Relaxed structures from a DFT study of interstitial H in a stack of monoclinic HfO2(010) between W(110) electrodes with 5.6 more O per nm²

They can include metastable forms and reference structures, such as a clean host or a free molecule. Learned potentials proposed many of the starting structures, and made any amorphous part.

A periodic cell (HHf56O124W75), relaxed in r2SCAN:
256
Lattice="10.59 0 0 -1.6816 10.0883 0 -0.566 0.2273 30.3975" pbc="T T T"
W 2.513 0.903 0.039
W 10.462 0.084 0.123
W 2.665 3.526 0.06
W 0.26 5.512 0.087
W 3.058 8.839 0.065
W 6.394 0.473 2.129
W 6.649 3.162 2.149
W 4.45 7.881 2.144
W 9.105 1.147 2.211
W 3.959 2.491 2.222
W 9.356 3.827 2.205
W 1.459 4.502 2.241
W 4.189 5.185 2.19
W 6.888 5.852 2.164
W -1.004 6.534 2.202
W 1.695 7.183 2.248
W 7.154 8.541 2.181
W -0.72 9.216 2.247
W 1.991 9.875 2.196
W 1.223 1.825 2.251
W 2.433 0.801 4.449
W 5.156 1.479 4.389
W 7.816 2.131 4.386
W 0.02 2.838 4.424
W 2.712 3.498 4.434
W 5.424 4.167 4.413
W 8.133 4.854 4.439
W 2.966 6.186 4.412
W 5.673 6.85 4.42
W 8.384 7.528 4.448
W 3.226 8.881 4.412
W 5.926 9.538 4.428
W 10.319 0.122 4.459
W 0.239 5.51 4.495
W 0.497 8.201 4.456
H 9.186 2.525 5.555
W 3.916 2.47 6.618
W 4.186 5.149 6.636
W 2.035 9.884 6.625
W 6.384 0.448 6.675
W 1.223 1.812 6.664
W 6.638 3.169 6.657
W 1.464 4.492 6.673
W 6.913 5.841 6.659
W 1.759 7.198 6.679
W 4.44 7.848 6.667
W 7.157 8.532 6.695
W -0.737 9.192 6.716
W 9.11 1.109 6.754
W 9.359 3.875 6.797
W -0.997 6.516 6.766
W 2.429 0.765 8.827
W 5.149 1.534 8.824
W 5.326 4.173 8.77
W 5.605 6.89 8.784
W 0.629 8.247 8.757
W 5.854 9.59 8.836
W 10.35 0.15 8.899
W 7.754 2.131 8.914
W 2.671 3.374 8.903
W 2.929 6.059 8.855
W 0.009 2.85 8.979
W 8.042 4.808 9
W 0.384 5.501 8.96
W 8.224 7.494 9.022
W 3.19 8.823 8.98
O -0.457 7.156 10.124
O 4.908 8.311 10.205
O -0.747 4.484 10.317
O 4.713 5.701 10.415
O 8.188 8.949 10.517
O 7.825 0.738 10.602
O 7.81 3.378 10.634
O -0.255 1.517 10.659
O 1.833 5.865 10.677
O 7.691 6.222 10.721
O 2.418 0.645 10.849
O 5.094 0.906 10.77
O 2.078 8.494 10.764
O 3.076 3.329 10.918
Hf 6.554 2.065 11.616
Hf 1.454 2.209 11.641
Hf 5.965 7.138 11.679
Hf 0.732 7.245 11.809
Hf 9.344 0.102 12.028
Hf 8.437 4.815 12.066
Hf 3.189 4.971 12.057
Hf 2.246 10.095 12.151
O 6.677 3.876 12.728
O 6.041 8.911 12.654
O 1.452 3.948 12.759
O 0.649 8.907 12.899
O -0.69 6.238 12.981
O 4.63 6.319 13.014
O 0.135 1.29 13.155
O 5.393 1.277 13.226
O 8.019 1.34 13.162
O 7.241 6.28 13.224
O 1.982 6.351 13.245
O 2.737 1.354 13.277
O 9.382 3.822 13.544
O 3.322 8.878 13.474
O 8.545 8.933 13.499
O 4.061 3.898 13.583
Hf 0.508 4.917 14.249
Hf 5.804 4.921 14.248
Hf 4.997 9.954 14.182
Hf -0.36 10.008 14.277
Hf 8.508 7.228 14.648
Hf 9.346 2.136 14.693
Hf 4.062 2.167 14.718
Hf 3.239 7.231 14.694
O 0.498 3.19 15.344
O -0.359 8.243 15.341
O 5 8.235 15.294
O 5.804 3.209 15.355
O 7.934 0.749 15.683
O 2.634 0.763 15.746
O -0.875 5.807 15.74
O 1.779 5.807 15.72
O 7.078 5.803 15.721
O 5.299 0.742 15.799
O -0.019 0.754 15.806
O 4.431 5.82 15.762
O 7.609 8.244 16.147
O 2.313 8.259 16.144
O 3.149 3.21 16.193
O 8.447 3.194 16.164
Hf 6.712 2.133 16.834
Hf 0.562 7.192 16.827
Hf 5.874 7.186 16.832
Hf 1.412 2.153 16.857
Hf 8.442 4.939 17.256
Hf 3.149 4.95 17.27
Hf 2.319 9.991 17.272
Hf 7.607 9.971 17.276
O 1.41 3.897 17.923
O 6.708 3.883 17.919
O 0.574 8.931 17.92
O 5.861 8.932 17.908
O 0.128 1.273 18.311
O 5.425 1.284 18.307
O -0.722 6.32 18.278
O 4.581 6.324 18.286
O 2.775 1.285 18.379
O 8.071 1.274 18.373
O 1.93 6.34 18.364
O 7.226 6.329 18.373
O 9.344 3.883 18.749
O 4.056 3.893 18.758
O 3.222 8.935 18.755
O 8.502 8.927 18.763
Hf 0.493 4.927 19.418
Hf 5.798 4.926 19.422
Hf -0.333 9.972 19.425
Hf 4.963 9.98 19.427
Hf 4.053 2.151 19.859
Hf 9.348 2.152 19.869
Hf 3.212 7.199 19.851
Hf 8.505 7.193 19.865
O 0.492 3.188 20.502
O 5.789 3.197 20.523
O -0.341 8.235 20.506
O 4.965 8.245 20.509
O 2.631 0.74 20.877
O 7.926 0.749 20.9
O 1.782 5.806 20.856
O 7.076 5.813 20.884
O -0.022 0.757 20.998
O 5.28 0.759 20.978
O -0.861 5.799 20.956
O 4.436 5.812 20.955
O 3.12 3.192 21.309
O 8.423 3.198 21.33
O 2.305 8.248 21.335
O 7.616 8.246 21.368
Hf 1.405 2.122 22.018
Hf 6.704 2.136 22.027
Hf 0.575 7.178 22.001
Hf 5.873 7.206 22.016
Hf 3.151 4.933 22.408
Hf 8.445 4.939 22.447
Hf 2.328 9.977 22.452
Hf 7.602 9.977 22.486
O 1.417 3.871 23.062
O 6.716 3.873 23.109
O 0.574 8.91 23.127
O 5.863 8.93 23.138
O 0.122 1.238 23.55
O 2.774 1.279 23.484
O 5.425 1.27 23.517
O -0.719 6.339 23.469
O 1.95 6.331 23.481
O 4.595 6.342 23.473
O 8.059 1.271 23.57
O 7.24 6.332 23.555
O 4.08 3.894 23.853
O 9.345 3.859 23.876
O 3.234 8.92 23.933
O 8.481 8.913 24.002
Hf 0.505 4.925 24.535
Hf 5.816 4.957 24.565
Hf -0.349 9.906 24.591
Hf 4.939 9.949 24.65
Hf 3.98 2.187 25
Hf 3.257 7.161 25.025
Hf 9.277 2.158 25.076
Hf 8.519 7.175 25.116
O 0.394 3.215 25.636
O 5.628 3.314 25.75
O 4.943 8.238 25.793
O -0.385 8.264 25.836
O 2.538 0.78 25.95
O 1.857 5.766 25.93
O 7.143 5.769 26.05
O 7.82 0.774 26.106
O -0.799 5.776 26.066
O 4.493 5.804 26.127
O 5.177 0.894 26.278
O 2.947 3.222 26.35
O 8.202 3.26 26.369
O 2.265 8.31 26.389
O -0.196 0.861 26.494
O 7.498 8.262 26.577
Hf 0.766 7.01 27.137
Hf 6.567 2.341 27.242
Hf 5.949 6.992 27.209
Hf 1.223 2.338 27.282
Hf 2.032 10.006 27.431
Hf 3.485 4.715 27.685
Hf 8.836 4.781 27.703
Hf 7.356 9.958 27.665
O -0.527 3.169 28.284
O 2.31 1.046 28.443
O 2.429 6.353 28.398
O 4.794 3.046 28.549
O 1.907 3.795 28.492
O -0.245 5.94 28.486
O 7.484 1.054 28.638
O 7.649 6.343 28.646
O 1.009 8.57 28.605
O 7.291 3.71 28.709
O 5.058 5.773 28.686
O 5.743 8.451 28.689
O -1.815 9.018 29.015
O 3.371 10.249 29.023
W 4.598 1.769 30.345
W -0.531 2.986 30.265
W 4.826 4.392 30.347
W -0.103 8.473 30.328
W 5.445 9.804 30.281
W 7.447 2.349 30.373
W 7.587 5.041 30.374
W 2.389 6.424 30.385
W 5.112 7.115 30.392
W 7.867 7.669 30.363

A periodic cell (HHf56O124W75), relaxed in r2SCAN:
256
Lattice="10.59 0 0 -1.6816 10.0883 0 -0.566 0.2273 30.3975" pbc="T T T"
W 2.509 0.903 0.041
W 10.461 0.089 0.123
W 2.666 3.525 0.062
W 0.264 5.51 0.08
W 3.057 8.839 0.063
W 6.389 0.477 2.127
W 4.442 7.878 2.139
W 9.101 1.148 2.214
W 3.959 2.492 2.224
W 6.654 3.16 2.161
W 9.356 3.825 2.205
W 1.455 4.5 2.243
W 4.189 5.183 2.191
W 6.886 5.85 2.164
W -1.003 6.529 2.195
W 1.694 7.182 2.243
W 7.152 8.542 2.168
W -0.72 9.216 2.243
W 1.988 9.878 2.194
W 1.218 1.83 2.261
W 10.352 0.169 4.449
W 2.438 0.807 4.45
W 5.161 1.483 4.389
W 7.869 2.148 4.435
W 2.706 3.498 4.437
W 5.427 4.164 4.414
W 8.136 4.832 4.445
W 2.965 6.184 4.412
W 5.665 6.845 4.421
W 8.414 7.479 4.428
W 3.214 8.882 4.412
W 5.863 9.559 4.4
W -0.024 2.838 4.457
W 0.243 5.508 4.491
W 0.499 8.2 4.454
H 7.483 8.958 5.013
W 3.918 2.472 6.619
W 4.186 5.149 6.639
W 2.036 9.886 6.627
W 6.383 0.447 6.682
W 9.104 1.153 6.722
W 1.213 1.816 6.66
W 6.646 3.165 6.651
W 9.353 3.833 6.744
W 1.458 4.492 6.673
W 6.915 5.837 6.659
W 1.758 7.197 6.677
W 4.436 7.846 6.666
W -0.729 9.19 6.72
W -0.997 6.503 6.767
W 7.152 8.532 6.762
W 2.421 0.766 8.828
W 5.143 1.538 8.823
W 5.331 4.176 8.774
W 5.603 6.889 8.789
W 0.626 8.246 8.756
W 5.84 9.596 8.847
W 10.348 0.159 8.896
W 7.76 2.133 8.909
W 2.672 3.372 8.9
W 2.928 6.058 8.854
W 0 2.845 8.964
W 8.05 4.801 8.992
W 0.383 5.5 8.953
W 8.233 7.487 9.027
W 3.189 8.822 8.979
O -0.452 7.157 10.129
O 4.901 8.309 10.212
O -0.751 4.485 10.307
O 4.715 5.696 10.411
O 8.186 8.954 10.509
O 7.824 0.742 10.606
O 7.809 3.379 10.632
O -0.258 1.521 10.657
O 1.836 5.865 10.678
O 7.689 6.215 10.717
O 5.088 0.918 10.772
O 2.08 8.497 10.764
O 2.415 0.645 10.85
O 3.075 3.329 10.916
Hf 6.554 2.068 11.614
Hf 1.452 2.211 11.636
Hf 5.966 7.139 11.68
Hf 0.737 7.246 11.81
Hf 9.345 0.104 12.026
Hf 8.438 4.814 12.064
Hf 3.189 4.969 12.057
Hf 2.246 10.097 12.15
O 6.679 3.876 12.728
O 6.044 8.911 12.654
O 1.452 3.947 12.758
O 0.653 8.906 12.901
O -0.688 6.237 12.978
O 4.632 6.318 13.011
O 0.135 1.29 13.153
O 5.395 1.277 13.227
O 8.02 1.341 13.163
O 1.984 6.35 13.246
O 7.243 6.28 13.223
O 2.737 1.355 13.277
O 9.382 3.822 13.543
O 3.324 8.878 13.472
O 8.548 8.933 13.495
O 4.062 3.897 13.582
Hf 0.509 4.917 14.248
Hf 5.805 4.921 14.248
Hf 4.998 9.955 14.181
Hf -0.359 10.009 14.276
Hf 8.509 7.228 14.646
Hf 9.346 2.136 14.693
Hf 4.063 2.167 14.717
Hf 3.239 7.232 14.693
O 0.499 3.19 15.343
O -0.359 8.243 15.34
O 5.001 8.235 15.293
O 5.805 3.209 15.355
O 7.934 0.749 15.683
O 2.634 0.763 15.746
O -0.875 5.807 15.739
O 1.779 5.807 15.72
O 7.078 5.803 15.72
O 5.299 0.741 15.799
O -0.019 0.754 15.804
O 4.432 5.82 15.761
O 7.61 8.244 16.145
O 2.314 8.259 16.143
O 3.149 3.21 16.192
O 8.448 3.194 16.163
Hf 6.712 2.132 16.834
Hf 0.562 7.192 16.826
Hf 5.875 7.186 16.831
Hf 1.412 2.152 16.856
Hf 8.442 4.939 17.255
Hf 3.149 4.95 17.269
Hf 2.319 9.992 17.272
Hf 7.607 9.971 17.275
O 1.41 3.897 17.922
O 6.708 3.883 17.919
O 0.574 8.931 17.919
O 5.861 8.932 17.907
O 0.128 1.272 18.311
O 5.425 1.284 18.307
O -0.722 6.32 18.277
O 4.581 6.324 18.285
O 2.775 1.285 18.378
O 8.071 1.274 18.372
O 1.93 6.34 18.364
O 7.226 6.329 18.372
O 9.344 3.882 18.748
O 4.055 3.893 18.757
O 3.222 8.934 18.755
O 8.502 8.927 18.762
Hf 0.492 4.927 19.418
Hf 5.798 4.926 19.421
Hf -0.333 9.972 19.425
Hf 4.963 9.979 19.426
Hf 4.053 2.15 19.859
Hf 9.347 2.152 19.868
Hf 3.212 7.199 19.851
Hf 8.504 7.193 19.864
O 0.492 3.187 20.502
O 5.789 3.196 20.522
O -0.341 8.235 20.505
O 4.964 8.244 20.509
O 2.63 0.74 20.877
O 7.925 0.749 20.9
O 1.782 5.806 20.856
O 7.076 5.813 20.884
O -0.022 0.757 20.998
O 5.28 0.759 20.978
O -0.862 5.798 20.955
O 4.435 5.812 20.954
O 3.119 3.191 21.309
O 8.423 3.197 21.329
O 2.304 8.247 21.335
O 7.616 8.246 21.368
Hf 1.404 2.121 22.017
Hf 6.703 2.136 22.027
Hf 0.574 7.177 22.001
Hf 5.872 7.205 22.016
Hf 3.151 4.933 22.408
Hf 8.444 4.938 22.446
Hf 2.328 9.977 22.452
Hf 7.602 9.976 22.486
O 1.416 3.871 23.062
O 6.715 3.873 23.108
O 0.573 8.91 23.127
O 5.863 8.93 23.138
O 0.121 1.238 23.549
O 2.774 1.278 23.484
O 5.425 1.269 23.516
O -0.72 6.339 23.468
O 1.949 6.331 23.48
O 4.594 6.341 23.473
O 8.058 1.27 23.569
O 7.239 6.332 23.554
O 4.08 3.894 23.853
O 9.344 3.858 23.875
O 3.233 8.919 23.933
O 8.48 8.912 24.001
Hf 0.503 4.925 24.534
Hf 5.815 4.956 24.565
Hf -0.35 9.906 24.591
Hf 4.938 9.948 24.65
Hf 3.979 2.187 25.001
Hf 3.255 7.16 25.026
Hf 9.276 2.157 25.075
Hf 8.517 7.173 25.116
O 0.392 3.215 25.636
O 5.628 3.312 25.75
O 4.942 8.237 25.794
O -0.386 8.264 25.835
O 1.854 5.767 25.928
O 2.537 0.78 25.95
O 7.141 5.768 26.048
O 7.819 0.772 26.105
O -0.802 5.775 26.064
O 4.492 5.802 26.127
O 5.176 0.893 26.278
O 2.945 3.222 26.349
O 8.2 3.258 26.368
O 2.264 8.31 26.389
O -0.197 0.86 26.492
O 7.497 8.261 26.576
Hf 0.764 7.011 27.137
Hf 6.565 2.339 27.243
Hf 5.948 6.99 27.209
Hf 1.222 2.337 27.281
Hf 2.03 10.005 27.433
Hf 3.485 4.713 27.687
Hf 8.835 4.776 27.702
Hf 7.356 9.957 27.663
O -0.527 3.165 28.285
O 2.306 1.044 28.445
O 2.428 6.351 28.396
O 4.793 3.045 28.548
O 1.907 3.791 28.494
O -0.243 5.933 28.482
O 7.487 1.052 28.638
O 7.649 6.341 28.644
O 1.009 8.569 28.606
O 7.291 3.708 28.708
O 5.056 5.773 28.686
O 5.747 8.45 28.69
O -1.817 9.02 29.014
O 3.371 10.248 29.021
W 4.602 1.772 30.346
W -0.531 2.986 30.269
W 4.828 4.392 30.349
W -0.105 8.472 30.33
W 5.441 9.802 30.278
W 7.441 2.35 30.377
W 7.585 5.04 30.373
W 2.387 6.421 30.382
W 5.114 7.111 30.394
W 7.865 7.669 30.357

A periodic cell (HHf56O124W75), relaxed in r2SCAN:
256
Lattice="10.59 0 0 -1.6816 10.0883 0 -0.566 0.2273 30.3975" pbc="T T T"
W 2.514 0.904 0.039
W 10.461 0.086 0.123
W 2.666 3.525 0.061
W 0.262 5.513 0.086
W 3.057 8.839 0.067
W 6.394 0.472 2.133
W 4.447 7.879 2.144
W 9.104 1.147 2.213
W 3.961 2.49 2.224
W 6.651 3.162 2.156
W 9.356 3.828 2.196
W 1.458 4.502 2.241
W 4.187 5.184 2.191
W 6.885 5.856 2.159
W -1.006 6.537 2.2
W 1.693 7.183 2.248
W 7.154 8.543 2.178
W -0.722 9.218 2.248
W 1.99 9.875 2.198
W 1.223 1.825 2.252
W 5.156 1.477 4.392
W 7.825 2.104 4.409
W 0.023 2.816 4.438
W 2.712 3.497 4.436
W 5.423 4.163 4.415
W 8.11 4.882 4.423
W 2.966 6.186 4.414
W 5.67 6.85 4.42
W 8.383 7.537 4.448
W 3.222 8.881 4.415
W 5.922 9.532 4.427
W 10.313 0.131 4.464
W 2.431 0.803 4.451
W 0.246 5.515 4.494
W 0.496 8.201 4.456
H 8.982 3.384 5.081
W 3.913 2.469 6.621
W 4.184 5.15 6.637
W 2.034 9.883 6.628
W 6.383 0.447 6.68
W 9.109 1.135 6.721
W 1.212 1.814 6.664
W 6.638 3.169 6.659
W 1.464 4.493 6.675
W 6.914 5.842 6.664
W 1.758 7.199 6.683
W 4.44 7.846 6.669
W 7.155 8.539 6.693
W -0.74 9.193 6.717
W 9.364 3.849 6.817
W -0.999 6.509 6.764
W 2.423 0.764 8.827
W 5.152 1.538 8.82
W 5.324 4.171 8.776
W 5.605 6.891 8.784
W 0.628 8.246 8.761
W 5.86 9.591 8.832
W 10.337 0.152 8.893
W 7.761 2.126 8.914
W 2.67 3.372 8.904
W 2.926 6.061 8.854
W 0.009 2.848 8.986
W 8.04 4.805 9.005
W 0.381 5.5 8.963
W 8.225 7.495 9.022
W 3.186 8.832 8.992
O -0.459 7.155 10.125
O 4.911 8.311 10.204
O -0.748 4.483 10.324
O 4.712 5.702 10.411
O 8.188 8.949 10.515
O 7.827 0.738 10.605
O 7.809 3.373 10.634
O -0.252 1.513 10.661
O 1.832 5.863 10.679
O 7.691 6.221 10.722
O 2.42 0.645 10.849
O 5.103 0.87 10.758
O 2.073 8.487 10.768
O 3.076 3.326 10.921
Hf 6.548 2.06 11.607
Hf 1.455 2.206 11.646
Hf 5.965 7.138 11.679
Hf 0.728 7.241 11.812
Hf 9.343 0.101 12.028
Hf 8.434 4.811 12.068
Hf 3.186 4.969 12.058
Hf 2.243 10.091 12.152
O 6.672 3.873 12.725
O 6.04 8.909 12.654
O 1.449 3.946 12.76
O 0.647 8.904 12.901
O -0.693 6.236 12.984
O 4.629 6.317 13.012
O 0.133 1.288 13.157
O 5.388 1.276 13.219
O 8.016 1.338 13.163
O 1.98 6.35 13.247
O 7.238 6.277 13.225
O 2.734 1.351 13.278
O 9.378 3.82 13.546
O 3.32 8.876 13.474
O 8.543 8.931 13.5
O 4.057 3.897 13.585
Hf 5.802 4.918 14.247
Hf 4.995 9.953 14.181
Hf 0.506 4.915 14.252
Hf -0.363 10.005 14.279
Hf 8.506 7.225 14.648
Hf 9.343 2.133 14.694
Hf 4.06 2.166 14.718
Hf 3.237 7.229 14.694
O 0.497 3.187 15.345
O -0.361 8.24 15.342
O 5 8.234 15.293
O 5.804 3.206 15.353
O 7.932 0.747 15.684
O 2.632 0.761 15.747
O -0.877 5.805 15.742
O 1.778 5.804 15.721
O 7.076 5.8 15.721
O 5.297 0.74 15.796
O -0.021 0.752 15.807
O 4.43 5.818 15.762
O 7.608 8.242 16.148
O 2.312 8.257 16.144
O 3.148 3.207 16.194
O 8.446 3.192 16.165
Hf 6.71 2.131 16.834
Hf 0.56 7.19 16.828
Hf 5.873 7.184 16.831
Hf 1.41 2.151 16.858
Hf 3.148 4.949 17.27
Hf 8.44 4.937 17.256
Hf 2.317 9.99 17.272
Hf 7.605 9.969 17.276
O 1.408 3.895 17.924
O 6.706 3.881 17.919
O 0.572 8.929 17.92
O 5.859 8.93 17.909
O 0.126 1.271 18.312
O 5.423 1.282 18.306
O -0.724 6.319 18.279
O 4.58 6.323 18.286
O 2.774 1.284 18.379
O 8.069 1.272 18.373
O 1.929 6.339 18.365
O 7.225 6.327 18.373
O 9.342 3.881 18.75
O 4.054 3.891 18.758
O 3.221 8.933 18.756
O 8.501 8.925 18.764
Hf 0.491 4.926 19.419
Hf 5.797 4.925 19.422
Hf -0.334 9.971 19.426
Hf 4.961 9.978 19.427
Hf 4.052 2.149 19.859
Hf 9.346 2.15 19.869
Hf 3.211 7.198 19.851
Hf 8.503 7.191 19.865
O 0.491 3.186 20.503
O 5.788 3.195 20.523
O -0.342 8.234 20.506
O 4.963 8.243 20.51
O 2.629 0.739 20.878
O 7.925 0.748 20.901
O 1.781 5.805 20.857
O 7.075 5.812 20.885
O -0.023 0.756 20.999
O 5.279 0.758 20.979
O -0.862 5.797 20.956
O 4.435 5.811 20.955
O 3.119 3.191 21.31
O 8.422 3.197 21.33
O 2.304 8.247 21.336
O 7.615 8.245 21.369
Hf 1.404 2.121 22.018
Hf 6.703 2.135 22.027
Hf 0.574 7.177 22.002
Hf 5.872 7.205 22.016
Hf 3.15 4.932 22.408
Hf 8.444 4.938 22.447
Hf 2.327 9.976 22.453
Hf 7.602 9.976 22.486
O 1.416 3.871 23.063
O 6.716 3.872 23.11
O 0.573 8.909 23.128
O 5.863 8.929 23.139
O 2.774 1.278 23.485
O 5.425 1.269 23.518
O -0.72 6.339 23.47
O 1.949 6.33 23.482
O 4.594 6.341 23.474
O 0.121 1.238 23.55
O 8.058 1.27 23.57
O 7.239 6.332 23.555
O 4.08 3.894 23.854
O 9.344 3.859 23.876
O 3.234 8.919 23.934
O 8.48 8.912 24.002
Hf 0.504 4.925 24.535
Hf 5.815 4.956 24.565
Hf -0.349 9.906 24.592
Hf 4.939 9.948 24.65
Hf 3.979 2.186 25.001
Hf 3.256 7.161 25.026
Hf 9.277 2.158 25.075
Hf 8.518 7.174 25.116
O 0.393 3.215 25.636
O 5.627 3.314 25.751
O 4.942 8.238 25.795
O -0.386 8.264 25.837
O 1.855 5.767 25.93
O 2.539 0.779 25.951
O 7.82 0.774 26.105
O -0.8 5.776 26.066
O 4.492 5.804 26.128
O 7.142 5.769 26.05
O 5.178 0.894 26.28
O 2.946 3.222 26.35
O 8.201 3.26 26.369
O 2.265 8.311 26.39
O -0.196 0.861 26.494
O 7.497 8.262 26.578
Hf 0.766 7.011 27.138
Hf 6.567 2.342 27.242
Hf 5.948 6.991 27.209
Hf 1.222 2.337 27.282
Hf 2.034 10.006 27.434
Hf 3.486 4.713 27.686
Hf 8.836 4.78 27.702
Hf 7.357 9.959 27.664
O -0.526 3.17 28.283
O 2.309 1.045 28.443
O 2.43 6.351 28.397
O 1.908 3.793 28.493
O -0.244 5.938 28.486
O 7.486 1.054 28.636
O 4.794 3.043 28.55
O 7.652 6.344 28.646
O 1.011 8.569 28.608
O 7.291 3.711 28.708
O 5.06 5.771 28.686
O 5.744 8.448 28.693
O -1.815 9.021 29.014
O 3.376 10.246 29.026
W 4.602 1.768 30.349
W -0.53 2.984 30.265
W 4.826 4.389 30.348
W -0.105 8.473 30.329
W 5.439 9.808 30.279
W 7.445 2.35 30.375
W 7.587 5.041 30.372
W 2.389 6.423 30.385
W 5.107 7.115 30.39
W 7.868 7.671 30.361
